Relaxed structures from a DFT study of C on Si's site next to O on N's site in Si3N4 (P63/m)

They can include metastable forms, forms that only their symmetry keeps from distorting, and reference structures, such as a clean host or a free molecule. Many lattices were held, and may come from another functional. Learned potentials proposed many of the starting structures, and made any amorphous part.

A supercell with the defect (1 C, 47 N, 1 O and 35 Si atoms, charge -1), relaxed in r2SCAN:
84
Lattice="3.8027 -6.5865 -5.8122 3.8027 6.5865 -5.8122 7.6055 0 5.8122" pbc="T T T"
N 6.231 -1.978 -9.455
N 9.958 -0.224 -9.464
N 6.624 2.2 -9.429
Si 5.398 -1.517 -8.002
Si 10.02 -1.167 -8.005
N 5.264 0.206 -8.006
N 8.981 1.97 -7.954
Si 7.401 2.684 -7.955
Si 7.803 -2.688 -6.553
N 9.995 -0.214 -6.558
N 6.227 -1.967 -6.542
Si 5.18 1.157 -6.549
Si 9.819 1.521 -6.478
N 6.59 2.179 -6.497
N 5.17 -4.587 -5.065
Si 3.588 -3.853 -5.074
N 8.615 -2.208 -5.106
N 11.409 -2.205 -5.099
N 3.778 -2.125 -5.113
Si 5.389 -1.497 -5.091
Si 13 -1.521 -5.096
Si 10.012 -1.176 -5.12
N 5.228 0.226 -5.078
N 12.845 0.205 -5.083
N 4.808 4.343 -5.127
N 7.602 4.369 -5.073
Si 6.204 5.389 -5.102
N 9.036 1.948 -5.007
Si 7.457 2.629 -5.026
N 9.992 -0.265 -3.691
N 11.493 2.24 -3.719
Si 4.009 3.903 -3.655
Si 5.988 -5.075 -3.61
N 7.582 -4.401 -3.629
N 10.353 -4.407 -3.59
Si 7.808 -2.681 -3.64
N 6.222 -1.965 -3.637
Si 5.207 1.168 -3.617
Si 12.833 1.177 -3.637
N 3.8 2.193 -3.644
N 6.632 2.153 -3.562
Si 9.962 1.454 -3.423
Si 11.195 -3.91 -2.154
N 3.792 -2.18 -2.18
N 8.625 -2.175 -2.196
N 11.416 -2.2 -2.187
Si 5.387 -1.513 -2.179
Si 2.396 -1.148 -2.194
Si 10.036 -1.143 -2.216
N 5.207 0.211 -2.167
N 4.812 4.396 -2.193
N 7.599 4.385 -2.176
Si 9.194 5.053 -2.182
N 9.053 2.033 -2.077
Si 7.463 2.65 -2.088
C 10.245 1.293 -1.502
N 10.013 -0.072 -0.839
N 11.325 2.102 -0.827
Si 11.561 3.826 -0.768
Si 8.988 -5.425 -0.717
N 7.613 -4.382 -0.736
N 10.385 -4.392 -0.703
Si 7.82 -2.662 -0.74
N 6.223 -1.968 -0.731
N 2.375 -0.215 -0.721
Si 5.189 1.148 -0.703
Si 2.204 1.512 -0.695
N 6.611 2.141 -0.658
N 3.8 2.182 -0.726
N 10.027 4.617 -0.732
N 8.634 -2.09 0.681
Si 5.386 -1.532 0.731
Si 10.016 -1.012 0.652
N 5.189 0.196 0.743
Si 7.384 2.678 0.791
O 8.895 2.063 0.971
Si 7.84 -2.644 2.138
N 6.244 -1.95 2.174
N 9.972 -0.167 2.173
Si 5.161 1.147 2.199
Si 9.81 1.547 2.216
N 8.61 -2.174 3.622
N 5.203 0.199 3.647
N 8.98 1.974 3.679

A supercell with the defect (1 C, 47 N, 1 O and 35 Si atoms, charge -1), relaxed in HSE06:
84
Lattice="3.8027 -6.5865 -5.8122 3.8027 6.5865 -5.8122 7.6055 0 5.8122" pbc="T T T"
N 6.232 -1.978 -9.456
N 9.961 -0.224 -9.464
N 6.623 2.2 -9.43
Si 5.399 -1.519 -8.003
Si 10.024 -1.169 -8.005
N 5.262 0.205 -8.006
N 8.98 1.971 -7.953
Si 7.399 2.684 -7.955
Si 7.804 -2.688 -6.552
N 9.997 -0.213 -6.56
Si 5.176 1.156 -6.55
N 6.228 -1.967 -6.542
Si 9.82 1.523 -6.478
N 6.587 2.178 -6.498
N 5.17 -4.587 -5.063
Si 3.587 -3.852 -5.074
N 8.616 -2.206 -5.104
N 11.409 -2.203 -5.1
N 3.777 -2.124 -5.117
Si 5.389 -1.497 -5.092
Si 13.001 -1.522 -5.097
Si 10.014 -1.174 -5.122
N 5.226 0.226 -5.078
N 12.844 0.205 -5.083
N 4.808 4.342 -5.127
N 7.602 4.367 -5.074
Si 6.205 5.388 -5.103
N 9.036 1.948 -5.008
Si 7.455 2.628 -5.027
N 9.994 -0.263 -3.692
N 11.493 2.24 -3.719
Si 4.01 3.903 -3.654
Si 5.988 -5.075 -3.608
N 7.581 -4.4 -3.627
N 10.349 -4.406 -3.589
Si 7.809 -2.681 -3.639
N 6.222 -1.964 -3.638
Si 5.207 1.168 -3.616
Si 12.831 1.176 -3.637
N 3.801 2.193 -3.643
N 6.635 2.151 -3.562
Si 9.962 1.454 -3.424
Si 11.194 -3.909 -2.154
N 3.792 -2.179 -2.181
N 8.626 -2.173 -2.195
N 11.417 -2.201 -2.189
Si 5.387 -1.514 -2.18
Si 2.397 -1.147 -2.194
Si 10.039 -1.141 -2.218
N 5.207 0.211 -2.165
N 4.814 4.397 -2.192
N 7.602 4.382 -2.175
Si 9.195 5.051 -2.182
N 9.056 2.023 -2.076
Si 7.467 2.646 -2.088
C 10.24 1.29 -1.499
N 10.019 -0.069 -0.843
N 11.32 2.097 -0.834
Si 11.561 3.821 -0.769
Si 8.987 -5.426 -0.716
N 7.614 -4.381 -0.736
N 10.385 -4.392 -0.703
Si 7.822 -2.661 -0.74
N 6.224 -1.968 -0.732
N 2.376 -0.215 -0.721
Si 5.189 1.148 -0.702
Si 2.205 1.513 -0.692
N 6.612 2.141 -0.658
N 3.801 2.182 -0.724
N 10.028 4.616 -0.732
Si 10.018 -1.009 0.65
N 8.635 -2.088 0.681
Si 5.386 -1.534 0.731
N 5.19 0.195 0.745
Si 7.38 2.681 0.794
O 8.889 2.067 0.982
Si 7.842 -2.644 2.137
N 6.245 -1.951 2.173
N 9.974 -0.165 2.172
Si 5.158 1.146 2.2
Si 9.809 1.55 2.22
N 8.611 -2.175 3.623
N 5.202 0.198 3.648
N 8.98 1.975 3.683

A supercell with the defect (1 C, 47 N, 1 O and 35 Si atoms, charge -1), relaxed in PBEsol:
84
Lattice="3.8027 -6.5865 -5.8122 3.8027 6.5865 -5.8122 7.6055 0 5.8122" pbc="T T T"
N 6.24 -1.989 -9.455
N 9.961 -0.211 -9.467
N 6.61 2.198 -9.428
Si 5.404 -1.532 -8.002
Si 10.033 -1.156 -8.008
N 5.256 0.194 -8.005
N 8.971 1.981 -7.951
Si 7.383 2.686 -7.952
Si 7.819 -2.69 -6.554
N 10.002 -0.2 -6.56
N 6.237 -1.977 -6.542
Si 5.166 1.147 -6.549
Si 9.814 1.536 -6.476
N 6.574 2.177 -6.492
N 5.16 -4.572 -5.065
Si 3.571 -3.847 -5.073
N 8.631 -2.208 -5.106
N 11.412 -2.207 -5.102
N 3.775 -2.121 -5.118
Si 5.395 -1.512 -5.092
Si 13.008 -1.534 -5.096
Si 10.024 -1.167 -5.124
N 5.222 0.214 -5.077
N 12.84 0.193 -5.082
N 4.823 4.341 -5.13
N 7.602 4.367 -5.074
Si 6.213 5.4 -5.104
N 9.031 1.958 -5
Si 7.443 2.629 -5.024
N 9.997 -0.25 -3.694
N 11.489 2.24 -3.724
Si 4.026 3.902 -3.655
Si 5.981 -5.06 -3.609
N 7.582 -4.4 -3.629
N 10.341 -4.412 -3.591
Si 7.826 -2.683 -3.639
N 6.232 -1.975 -3.638
Si 5.201 1.156 -3.615
Si 12.82 1.165 -3.636
N 6.627 2.146 -3.556
N 3.804 2.192 -3.645
Si 9.952 1.47 -3.427
Si 11.18 -3.908 -2.155
N 3.792 -2.18 -2.181
N 8.641 -2.17 -2.195
N 11.416 -2.2 -2.189
Si 5.393 -1.529 -2.179
Si 2.406 -1.136 -2.193
Si 10.048 -1.126 -2.217
N 5.202 0.197 -2.166
N 4.827 4.399 -2.193
N 7.602 4.382 -2.179
Si 9.202 5.038 -2.181
N 9.058 2.041 -2.06
Si 7.457 2.647 -2.083
C 10.233 1.302 -1.488
N 10.018 -0.047 -0.841
N 11.313 2.096 -0.831
Si 11.576 3.817 -0.769
Si 8.978 -5.438 -0.716
N 7.613 -4.382 -0.739
N 10.371 -4.394 -0.702
Si 7.837 -2.664 -0.74
N 6.234 -1.979 -0.731
N 2.378 -0.201 -0.721
Si 5.178 1.135 -0.704
Si 2.198 1.527 -0.694
N 6.598 2.134 -0.658
N 3.8 2.182 -0.728
N 10.04 4.611 -0.731
Si 10.026 -0.993 0.65
N 8.65 -2.084 0.68
Si 5.392 -1.548 0.731
N 5.182 0.181 0.743
Si 7.373 2.676 0.79
O 8.895 2.061 0.952
Si 7.857 -2.644 2.137
N 6.257 -1.956 2.174
N 9.978 -0.155 2.175
Si 5.15 1.134 2.198
Si 9.807 1.562 2.215
N 8.626 -2.175 3.624
N 5.197 0.186 3.647
N 8.972 1.986 3.677

A supercell with the defect (1 C, 47 N, 1 O and 35 Si atoms, charge -1), relaxed in RPBE:
84
Lattice="3.8027 -6.5865 -5.8122 3.8027 6.5865 -5.8122 7.6055 0 5.8122" pbc="T T T"
N 6.24 -1.985 -9.455
N 9.954 -0.212 -9.466
N 6.615 2.195 -9.428
Si 5.404 -1.528 -8.002
Si 10.028 -1.156 -8.007
N 5.266 0.197 -8.004
N 8.971 1.976 -7.951
Si 7.387 2.685 -7.953
Si 7.816 -2.69 -6.554
N 9.996 -0.202 -6.559
N 6.237 -1.973 -6.542
Si 5.172 1.149 -6.547
Si 9.813 1.533 -6.475
N 6.58 2.175 -6.493
N 5.161 -4.576 -5.066
Si 3.574 -3.849 -5.074
N 8.627 -2.207 -5.106
N 11.412 -2.208 -5.102
N 3.775 -2.122 -5.116
Si 5.395 -1.509 -5.092
Si 13.008 -1.531 -5.096
Si 10.02 -1.17 -5.124
N 5.228 0.216 -5.078
N 12.845 0.195 -5.082
N 4.82 4.344 -5.129
N 7.602 4.368 -5.073
Si 6.21 5.4 -5.103
N 9.031 1.955 -4.999
Si 7.446 2.629 -5.024
N 9.987 -0.253 -3.695
N 11.491 2.24 -3.727
Si 4.024 3.902 -3.655
Si 5.981 -5.062 -3.609
N 7.582 -4.401 -3.629
N 10.346 -4.414 -3.592
Si 7.823 -2.682 -3.64
N 6.232 -1.971 -3.638
Si 5.203 1.157 -3.616
Si 12.825 1.167 -3.636
N 6.629 2.144 -3.559
N 3.803 2.192 -3.646
Si 9.953 1.467 -3.425
Si 11.181 -3.906 -2.155
N 3.792 -2.18 -2.181
N 8.636 -2.168 -2.195
N 11.414 -2.196 -2.187
Si 5.393 -1.526 -2.18
Si 2.403 -1.137 -2.193
Si 10.041 -1.125 -2.215
N 5.205 0.199 -2.167
N 4.823 4.401 -2.193
N 7.599 4.384 -2.179
Si 9.202 5.04 -2.181
N 9.055 2.046 -2.065
Si 7.456 2.648 -2.086
C 10.236 1.299 -1.494
N 10 -0.052 -0.835
N 11.316 2.098 -0.82
Si 11.575 3.82 -0.768
Si 8.98 -5.436 -0.717
N 7.613 -4.382 -0.74
N 10.375 -4.396 -0.703
Si 7.834 -2.663 -0.74
N 6.233 -1.975 -0.731
N 2.372 -0.203 -0.721
Si 5.181 1.136 -0.704
Si 2.197 1.525 -0.695
N 6.604 2.129 -0.66
N 3.8 2.181 -0.729
N 10.041 4.616 -0.731
N 8.644 -2.082 0.681
Si 5.392 -1.545 0.731
Si 10.021 -0.997 0.651
N 5.186 0.184 0.743
Si 7.377 2.673 0.788
O 8.899 2.052 0.942
Si 7.854 -2.643 2.137
N 6.256 -1.952 2.174
N 9.972 -0.158 2.175
Si 5.154 1.135 2.198
Si 9.806 1.558 2.214
N 8.622 -2.173 3.624
N 5.201 0.188 3.647
N 8.971 1.983 3.676
